Relaxed structures from a DFT study of these cases:
- (diisopropylamino)silane adsorbed on bare Cu(111)
- the reaction SiH3(NiPr2) → SiH2(NiPr2)* + H* (SiH3(NiPr2) = (diisopropylamino)silane) on bare Cu(111)
- the reaction SiH3(NiPr2) → C6H16NSi* + H* (by C-H scission; SiH3(NiPr2) = (diisopropylamino)silane) on bare Cu(111)

They can include metastable forms and reference structures, such as a clean host or a free molecule. Learned potentials proposed many of the starting structures, and made any amorphous part.

A slab (C6Cu64H17NSi), relaxed in r2SCAN+rVV10 with the first 32 atoms held:
89
Lattice="10.07 0 0 -5.035 8.7209 0 0 0 27.5" pbc="T T F"
Cu 0 1.454 6
Cu 2.518 1.454 6
Cu 5.035 1.454 6
Cu 7.552 1.454 6
Cu -1.259 3.634 6
Cu 1.259 3.634 6
Cu 3.776 3.634 6
Cu 6.294 3.634 6
Cu -2.518 5.814 6
Cu 0 5.814 6
Cu 2.518 5.814 6
Cu 5.035 5.814 6
Cu -3.776 7.994 6
Cu -1.259 7.994 6
Cu 1.259 7.994 6
Cu 3.776 7.994 6
Cu 1.259 0.727 8.056
Cu 3.776 0.727 8.056
Cu 6.294 0.727 8.056
Cu 8.811 0.727 8.056
Cu 0 2.907 8.056
Cu 2.518 2.907 8.056
Cu 5.035 2.907 8.056
Cu 7.552 2.907 8.056
Cu -1.259 5.087 8.056
Cu 1.259 5.087 8.056
Cu 3.776 5.087 8.056
Cu 6.294 5.087 8.056
Cu -2.518 7.267 8.056
Cu 0 7.267 8.056
Cu 2.518 7.267 8.056
Cu 5.035 7.267 8.056
Cu 2.513 0.004 10.093
Cu 5.028 0.016 10.112
Cu 7.54 0.003 10.098
Cu 10.061 0.004 10.096
Cu 1.255 2.189 10.094
Cu 3.779 2.189 10.139
Cu 6.278 2.184 10.124
Cu 8.805 2.186 10.09
Cu -0.009 4.369 10.087
Cu 2.516 4.362 10.107
Cu 5.023 4.357 10.122
Cu 7.537 4.361 10.102
Cu -1.265 6.544 10.087
Cu 1.248 6.544 10.09
Cu 3.763 6.54 10.096
Cu 6.289 6.547 10.09
Cu 2.475 1.437 12.122
Cu 7.579 1.445 12.113
Cu -0.005 1.455 12.13
Cu -1.265 3.64 12.12
Cu 1.214 3.64 12.119
Cu -2.525 5.824 12.122
Cu -0.014 5.82 12.129
Cu 2.496 5.836 12.132
Cu 5.03 5.858 12.106
Cu -3.789 8.002 12.133
Cu -1.283 7.976 12.118
Cu 1.257 7.986 12.131
Cu 3.771 8 12.135
Cu 5.035 1.436 12.215
Cu 3.739 3.66 12.191
Cu 6.31 3.653 12.172
H 5.247 1.23 13.814
H 3.523 3.97 13.754
Si 4.44 2.631 14.177
H 5.024 5.343 14.438
H 7.588 1.452 14.616
H -2.552 5.405 14.583
H -1.709 3.029 14.839
H 3.389 1.997 15.025
N 5.69 3.479 15.045
C 5.534 4.925 15.32
C 7.824 2.228 15.354
C -3.202 5.654 15.429
H -3.376 6.732 15.41
C 6.554 2.754 16.012
H 5.543 0.821 16.091
H 8.492 1.782 16.096
H 3.659 4.745 16.395
H -2.665 5.42 16.352
C 4.645 5.194 16.531
H 4.515 6.268 16.679
C 5.824 1.638 16.76
H 6.853 3.49 16.762
H 4.921 2.011 17.244
H 5.087 4.781 17.442
H 6.48 1.221 17.526

A slab (C6Cu64H17NSi), relaxed in r2SCAN+rVV10 with the first 32 atoms held:
89
Lattice="10.07 0 0 -5.035 8.7209 0 0 0 27.5" pbc="T T F"
Cu 0 1.454 6
Cu 2.518 1.454 6
Cu 5.035 1.454 6
Cu 7.552 1.454 6
Cu -1.259 3.634 6
Cu 1.259 3.634 6
Cu 3.776 3.634 6
Cu 6.294 3.634 6
Cu -2.518 5.814 6
Cu 0 5.814 6
Cu 2.518 5.814 6
Cu 5.035 5.814 6
Cu -3.776 7.994 6
Cu -1.259 7.994 6
Cu 1.259 7.994 6
Cu 3.776 7.994 6
Cu 1.259 0.727 8.056
Cu 3.776 0.727 8.056
Cu 6.294 0.727 8.056
Cu 8.811 0.727 8.056
Cu 0 2.907 8.056
Cu 2.518 2.907 8.056
Cu 5.035 2.907 8.056
Cu 7.552 2.907 8.056
Cu -1.259 5.087 8.056
Cu 1.259 5.087 8.056
Cu 3.776 5.087 8.056
Cu 6.294 5.087 8.056
Cu -2.518 7.267 8.056
Cu 0 7.267 8.056
Cu 2.518 7.267 8.056
Cu 5.035 7.267 8.056
Cu 2.512 0.005 10.084
Cu 10.065 0.006 10.086
Cu 1.252 2.181 10.084
Cu 3.767 2.183 10.092
Cu 6.289 2.181 10.102
Cu 8.806 2.182 10.092
Cu -2.52 4.365 10.102
Cu -0.009 4.373 10.107
Cu 2.507 4.372 10.105
Cu 5.029 4.364 10.096
Cu -1.258 6.54 10.112
Cu 1.245 6.548 10.146
Cu 3.761 6.545 10.105
Cu 6.286 6.548 10.091
Cu 0.005 8.718 10.117
Cu 2.502 8.72 10.113
Cu -0.002 1.458 12.125
Cu 2.509 1.456 12.128
Cu 5.016 1.487 12.123
Cu 7.55 1.474 12.131
Cu -1.279 3.624 12.131
Cu 1.26 3.603 12.104
Cu 3.774 3.635 12.128
Cu 6.282 3.64 12.137
Cu -2.56 5.814 12.123
Cu 5.033 5.814 12.125
Cu -3.777 8.002 12.124
Cu -1.296 8.021 12.12
Cu 3.804 8.008 12.109
Cu -0.032 5.798 12.193
Cu 2.539 5.803 12.165
Cu 1.261 8.023 12.212
H -0.236 5.498 13.764
H 1.47 8.234 13.809
Si 0.66 6.84 14.185
H 1.24 4.134 14.479
H 3.721 4.061 14.583
H 3.826 8 14.609
H 4.581 6.422 14.87
H -0.399 7.483 15.015
N 1.904 6.005 15.07
C 1.756 4.56 15.353
C 4.05 7.238 15.365
H 2.924 2.761 15.478
C 3.094 3.839 15.455
C 2.769 6.742 16.026
H 4.718 7.694 16.101
H 1.782 8.688 16.054
H 3.654 4.108 16.354
H -0.108 4.743 16.445
C 0.88 4.296 16.575
H 0.752 3.222 16.729
C 2.047 7.882 16.743
H 3.054 6.02 16.795
H 1.135 7.531 17.227
H 1.328 4.713 17.48
H 2.702 8.309 17.505

A slab (C6Cu64H17NSi), relaxed in r2SCAN+rVV10 with the first 32 atoms held:
89
Lattice="10.07 0 0 -5.035 8.7209 0 0 0 27.5" pbc="T T F"
Cu 0 1.454 6
Cu 2.518 1.454 6
Cu 5.035 1.454 6
Cu 7.552 1.454 6
Cu -1.259 3.634 6
Cu 1.259 3.634 6
Cu 3.776 3.634 6
Cu 6.294 3.634 6
Cu -2.518 5.814 6
Cu 0 5.814 6
Cu 2.518 5.814 6
Cu 5.035 5.814 6
Cu -3.776 7.994 6
Cu -1.259 7.994 6
Cu 1.259 7.994 6
Cu 3.776 7.994 6
Cu 1.259 0.727 8.056
Cu 3.776 0.727 8.056
Cu 6.294 0.727 8.056
Cu 8.811 0.727 8.056
Cu 0 2.907 8.056
Cu 2.518 2.907 8.056
Cu 5.035 2.907 8.056
Cu 7.552 2.907 8.056
Cu -1.259 5.087 8.056
Cu 1.259 5.087 8.056
Cu 3.776 5.087 8.056
Cu 6.294 5.087 8.056
Cu -2.518 7.267 8.056
Cu 0 7.267 8.056
Cu 2.518 7.267 8.056
Cu 5.035 7.267 8.056
Cu 7.538 0 10.109
Cu 10.063 0.008 10.088
Cu -1.262 2.184 10.087
Cu 1.248 2.181 10.086
Cu 3.765 2.183 10.091
Cu 6.29 2.181 10.093
Cu -0.009 4.375 10.106
Cu 2.508 4.362 10.088
Cu 5.029 4.366 10.096
Cu 7.546 4.361 10.091
Cu -3.782 6.55 10.096
Cu -1.26 6.553 10.129
Cu 1.242 6.552 10.131
Cu 3.767 6.551 10.095
Cu -2.514 8.718 10.113
Cu -0.008 8.718 10.133
Cu -0.009 1.46 12.129
Cu 2.497 1.481 12.121
Cu 5.023 1.505 12.116
Cu 7.558 1.486 12.12
Cu -1.271 3.631 12.126
Cu 1.25 3.627 12.115
Cu 3.77 3.64 12.131
Cu 6.28 3.64 12.134
Cu -2.558 5.794 12.107
Cu 2.54 5.796 12.101
Cu 5.024 5.816 12.133
Cu -3.8 8.001 12.127
Cu 3.785 8.001 12.129
Cu -0.019 5.779 12.195
Cu -1.283 8.011 12.208
Cu 1.271 8.018 12.193
H -1.542 7.936 13.813
H 1.608 8.047 13.767
H 2.079 5.879 14.155
Si 0.031 7.828 14.211
H -2.435 5.693 14.352
H 1.083 3.68 14.724
N 0.193 6.237 14.928
C 1.584 5.752 15.14
H 5.046 0.235 15.189
H 2.707 3.949 15.357
C 1.666 4.266 15.444
C -2.259 5.97 15.399
H -2.519 7.024 15.522
H -0.722 4.571 15.759
C -0.834 5.657 15.827
H 2.363 7.642 15.898
H -2.947 5.381 16.009
H 3.47 6.277 16.026
C 2.422 6.574 16.12
H 1.323 4.022 16.452
H 2.12 6.426 17.157
C -0.647 6.073 17.289
H -0.64 7.162 17.379
H 0.281 5.69 17.71
H -1.471 5.686 17.892

A slab (C6Cu64H17NSi), relaxed in r2SCAN+rVV10 with the first 32 atoms held:
89
Lattice="10.07 0 0 -5.035 8.7209 0 0 0 27.5" pbc="T T F"
Cu 0 1.454 6
Cu 2.518 1.454 6
Cu 5.035 1.454 6
Cu 7.552 1.454 6
Cu -1.259 3.634 6
Cu 1.259 3.634 6
Cu 3.776 3.634 6
Cu 6.294 3.634 6
Cu -2.518 5.814 6
Cu 0 5.814 6
Cu 2.518 5.814 6
Cu 5.035 5.814 6
Cu -3.776 7.994 6
Cu -1.259 7.994 6
Cu 1.259 7.994 6
Cu 3.776 7.994 6
Cu 1.259 0.727 8.056
Cu 3.776 0.727 8.056
Cu 6.294 0.727 8.056
Cu 8.811 0.727 8.056
Cu 0 2.907 8.056
Cu 2.518 2.907 8.056
Cu 5.035 2.907 8.056
Cu 7.552 2.907 8.056
Cu -1.259 5.087 8.056
Cu 1.259 5.087 8.056
Cu 3.776 5.087 8.056
Cu 6.294 5.087 8.056
Cu -2.518 7.267 8.056
Cu 0 7.267 8.056
Cu 2.518 7.267 8.056
Cu 5.035 7.267 8.056
Cu 2.512 0.003 10.095
Cu 5.033 0.003 10.101
Cu 7.546 0.013 10.112
Cu 10.059 0.01 10.105
Cu 1.244 2.183 10.106
Cu 3.77 2.186 10.091
Cu 6.299 2.176 10.118
Cu 8.799 2.187 10.148
Cu -2.515 4.359 10.113
Cu -0.015 4.36 10.107
Cu 2.513 4.365 10.084
Cu 5.029 4.362 10.084
Cu -1.263 6.538 10.101
Cu 1.255 6.543 10.091
Cu 3.769 6.541 10.086
Cu 6.284 6.543 10.09
Cu 2.516 1.452 12.126
Cu 4.998 1.452 12.123
Cu 1.287 3.648 12.106
Cu 3.772 3.638 12.127
Cu 6.254 3.651 12.122
Cu -2.538 5.848 12.122
Cu -0.001 5.835 12.13
Cu 2.514 5.812 12.125
Cu 5.029 5.809 12.122
Cu -3.776 7.994 12.123
Cu -1.268 7.999 12.135
Cu 1.24 7.984 12.13
Cu 3.778 7.962 12.11
Cu 0.021 1.439 12.17
Cu 7.528 1.436 12.213
Cu -1.26 3.667 12.198
H 7.459 1.139 13.81
H -1.096 3.98 13.773
Si 8.263 2.534 14.187
H 0.828 3.381 14.477
H 2.14 1.274 14.565
H 3.777 7.94 14.581
H -4.544 8.047 14.825
H 7.187 3.127 15.032
N -0.455 1.865 15.058
C 0.72 2.716 15.347
C 4.56 8.108 15.331
C 2.016 1.921 15.442
H 2.863 2.609 15.47
C 9.411 0.74 16.007
H 7.231 0.658 16.066
H 4.495 7.295 16.059
H 2.064 1.295 16.336
H -0.383 4.215 16.459
C 0.51 3.597 16.576
C 8.075 0.805 16.745
H 1.367 4.258 16.723
H 0.123 0.838 16.764
H 7.947 1.763 17.25
H 8.031 0.01 17.493
H 0.393 2.994 17.481

A slab (C6Cu64H17NSi), relaxed in r2SCAN+rVV10 with the first 32 atoms held:
89
Lattice="10.07 0 0 -5.035 8.7209 0 0 0 27.5" pbc="T T F"
Cu 0 1.454 6
Cu 2.518 1.454 6
Cu 5.035 1.454 6
Cu 7.552 1.454 6
Cu -1.259 3.634 6
Cu 1.259 3.634 6
Cu 3.776 3.634 6
Cu 6.294 3.634 6
Cu -2.518 5.814 6
Cu 0 5.814 6
Cu 2.518 5.814 6
Cu 5.035 5.814 6
Cu -3.776 7.994 6
Cu -1.259 7.994 6
Cu 1.259 7.994 6
Cu 3.776 7.994 6
Cu 1.259 0.727 8.056
Cu 3.776 0.727 8.056
Cu 6.294 0.727 8.056
Cu 8.811 0.727 8.056
Cu 0 2.907 8.056
Cu 2.518 2.907 8.056
Cu 5.035 2.907 8.056
Cu 7.552 2.907 8.056
Cu -1.259 5.087 8.056
Cu 1.259 5.087 8.056
Cu 3.776 5.087 8.056
Cu 6.294 5.087 8.056
Cu -2.518 7.267 8.056
Cu 0 7.267 8.056
Cu 2.518 7.267 8.056
Cu 5.035 7.267 8.056
Cu 7.536 0.001 10.11
Cu 10.063 0.009 10.088
Cu -1.262 2.185 10.087
Cu 1.248 2.183 10.086
Cu 3.765 2.184 10.091
Cu 6.289 2.183 10.093
Cu -0.009 4.376 10.105
Cu 2.508 4.363 10.088
Cu 5.028 4.367 10.096
Cu 7.546 4.363 10.09
Cu -3.783 6.552 10.096
Cu -1.261 6.554 10.129
Cu 1.241 6.553 10.131
Cu 3.766 6.553 10.095
Cu -2.515 8.72 10.113
Cu -0.009 8.719 10.134
Cu -0.009 1.462 12.13
Cu 2.496 1.483 12.121
Cu 5.022 1.507 12.116
Cu 7.558 1.488 12.12
Cu -1.272 3.632 12.126
Cu 1.25 3.629 12.114
Cu 3.769 3.642 12.131
Cu 6.28 3.641 12.134
Cu -2.559 5.795 12.106
Cu 2.539 5.798 12.101
Cu 5.023 5.818 12.133
Cu -3.8 8.003 12.127
Cu 3.785 8.003 12.129
Cu -0.021 5.781 12.193
Cu -1.284 8.012 12.208
Cu 1.27 8.02 12.195
H -1.547 7.934 13.808
H 1.601 8.044 13.773
H 2.07 5.871 14.152
Si 0.026 7.825 14.214
H -2.454 5.716 14.36
H 1.068 3.674 14.716
N 0.185 6.233 14.928
C 1.575 5.744 15.138
H 5.035 0.23 15.194
H 2.692 3.937 15.351
C 1.651 4.256 15.438
C -2.267 5.984 15.407
H -2.513 7.041 15.539
H -0.742 4.566 15.744
C -0.843 5.653 15.825
H 2.361 7.629 15.897
H -2.958 5.401 16.018
H 3.463 6.26 16.023
C 2.416 6.561 16.119
H 1.308 4.01 16.445
H 2.114 6.413 17.155
C -0.647 6.05 17.291
H -0.633 7.138 17.394
H 0.28 5.656 17.703
H -1.47 5.66 17.893

A slab (C6Cu64H17NSi), relaxed in r2SCAN+rVV10 with the first 32 atoms held:
89
Lattice="10.07 0 0 -5.035 8.7209 0 0 0 27.5" pbc="T T F"
Cu 0 1.454 6
Cu 2.518 1.454 6
Cu 5.035 1.454 6
Cu 7.552 1.454 6
Cu -1.259 3.634 6
Cu 1.259 3.634 6
Cu 3.776 3.634 6
Cu 6.294 3.634 6
Cu -2.518 5.814 6
Cu 0 5.814 6
Cu 2.518 5.814 6
Cu 5.035 5.814 6
Cu -3.776 7.994 6
Cu -1.259 7.994 6
Cu 1.259 7.994 6
Cu 3.776 7.994 6
Cu 1.259 0.727 8.056
Cu 3.776 0.727 8.056
Cu 6.294 0.727 8.056
Cu 8.811 0.727 8.056
Cu 0 2.907 8.056
Cu 2.518 2.907 8.056
Cu 5.035 2.907 8.056
Cu 7.552 2.907 8.056
Cu -1.259 5.087 8.056
Cu 1.259 5.087 8.056
Cu 3.776 5.087 8.056
Cu 6.294 5.087 8.056
Cu -2.518 7.267 8.056
Cu 0 7.267 8.056
Cu 2.518 7.267 8.056
Cu 5.035 7.267 8.056
Cu 7.547 0.006 10.087
Cu 10.06 0.006 10.085
Cu 1.25 2.184 10.09
Cu 3.768 2.187 10.095
Cu 6.288 2.183 10.089
Cu 8.805 2.186 10.083
Cu -2.525 4.375 10.111
Cu -0.007 4.378 10.114
Cu 2.508 4.369 10.101
Cu 5.03 4.37 10.101
Cu -1.267 6.539 10.147
Cu 1.243 6.54 10.113
Cu 3.768 6.549 10.092
Cu 6.292 6.54 10.107
Cu -2.52 8.718 10.108
Cu -0.011 8.718 10.106
Cu -0.011 1.462 12.127
Cu 2.509 1.468 12.127
Cu 5.026 1.469 12.122
Cu 7.549 1.465 12.123
Cu -1.266 3.607 12.12
Cu 1.268 3.618 12.123
Cu 3.766 3.639 12.138
Cu 6.264 3.616 12.121
Cu 2.524 5.818 12.133
Cu 5.005 5.819 12.133
Cu -3.812 8.028 12.108
Cu 1.277 8.026 12.111
Cu 3.769 8.006 12.128
Cu -2.561 5.816 12.195
Cu 0.016 5.815 12.214
Cu -1.263 8.035 12.168
H -2.926 5.817 13.765
H 0.311 5.874 13.805
Si -1.309 5.904 14.179
H -3.321 7.816 14.452
H 2.939 1.253 14.57
H 1.324 8.009 14.601
H 5.403 0.755 14.847
H -1.302 4.681 15.03
N -1.382 7.411 15.05
C -2.695 8.033 15.331
C 2.416 0.829 15.435
H 1.407 1.243 15.449
C 0.786 8.602 15.35
C -0.308 7.771 16.011
H 6.554 0.22 16.087
H 0.838 5.915 16.059
H 2.926 1.168 16.34
H -3.522 6.342 16.408
C -3.382 7.416 16.547
C 0.285 6.568 16.74
H -4.362 7.871 16.703
H -0.78 8.396 16.773
H -0.491 5.976 17.227
H 0.987 6.91 17.503
H -2.792 7.57 17.455

A slab (C6Cu64H17NSi), relaxed in r2SCAN+rVV10 with the first 32 atoms held:
89
Lattice="10.07 0 0 -5.035 8.7209 0 0 0 27.5" pbc="T T F"
Cu 0 1.454 6
Cu 2.518 1.454 6
Cu 5.035 1.454 6
Cu 7.552 1.454 6
Cu -1.259 3.634 6
Cu 1.259 3.634 6
Cu 3.776 3.634 6
Cu 6.294 3.634 6
Cu -2.518 5.814 6
Cu 0 5.814 6
Cu 2.518 5.814 6
Cu 5.035 5.814 6
Cu -3.776 7.994 6
Cu -1.259 7.994 6
Cu 1.259 7.994 6
Cu 3.776 7.994 6
Cu 1.259 0.727 8.056
Cu 3.776 0.727 8.056
Cu 6.294 0.727 8.056
Cu 8.811 0.727 8.056
Cu 0 2.907 8.056
Cu 2.518 2.907 8.056
Cu 5.035 2.907 8.056
Cu 7.552 2.907 8.056
Cu -1.259 5.087 8.056
Cu 1.259 5.087 8.056
Cu 3.776 5.087 8.056
Cu 6.294 5.087 8.056
Cu -2.518 7.267 8.056
Cu 0 7.267 8.056
Cu 2.518 7.267 8.056
Cu 5.035 7.267 8.056
Cu 2.516 0.005 10.09
Cu 5.04 0.016 10.12
Cu 7.541 0.006 10.076
Cu 10.052 -0.001 10.11
Cu 1.252 2.186 10.099
Cu 3.767 2.198 10.11
Cu 6.3 2.174 10.1
Cu 8.796 2.176 10.114
Cu -0.009 4.369 10.084
Cu 2.521 4.356 10.119
Cu 5.021 4.353 10.12
Cu 7.541 4.36 10.1
Cu -1.265 6.545 10.089
Cu 6.29 6.544 10.088
Cu 1.251 6.553 10.104
Cu 3.761 6.554 10.109
Cu 2.49 1.438 12.12
Cu 0.005 1.463 12.137
Cu -1.262 3.637 12.129
Cu 1.213 3.64 12.126
Cu 6.322 3.621 12.15
Cu -2.524 5.818 12.12
Cu -0.016 5.822 12.127
Cu 2.492 5.818 12.129
Cu 5.035 5.843 12.109
Cu -3.786 7.992 12.125
Cu -1.262 7.991 12.116
Cu 7.559 1.437 12.193
Cu 5.027 1.475 12.162
Cu 3.72 3.663 12.234
Cu 1.258 7.997 12.182
Cu 3.768 8.001 12.186
H 2.525 8.705 13.137
H 3.698 3.921 13.891
Si 4.87 2.806 14.095
H 2.674 1.304 14.337
H 5.985 3.645 14.632
H -1.049 7.968 14.725
H -2.723 7.816 15.277
C 3.078 1.113 15.35
N 4.345 1.847 15.42
C -1.774 8.325 15.464
H 7.11 1.787 15.739
H 6.43 0.16 15.823
H 1.093 1.14 16.194
H 1.895 2.72 16.188
C 2.048 1.65 16.338
C 6.519 1.107 16.357
H -1.426 8.027 16.456
C 5.14 1.694 16.652
H 5.798 3.75 16.892
H 7.07 0.936 17.285
H 4.6 0.973 17.272
H 2.365 1.485 17.371
C 5.233 2.996 17.444
H 4.239 3.397 17.647
H 5.741 2.825 18.396
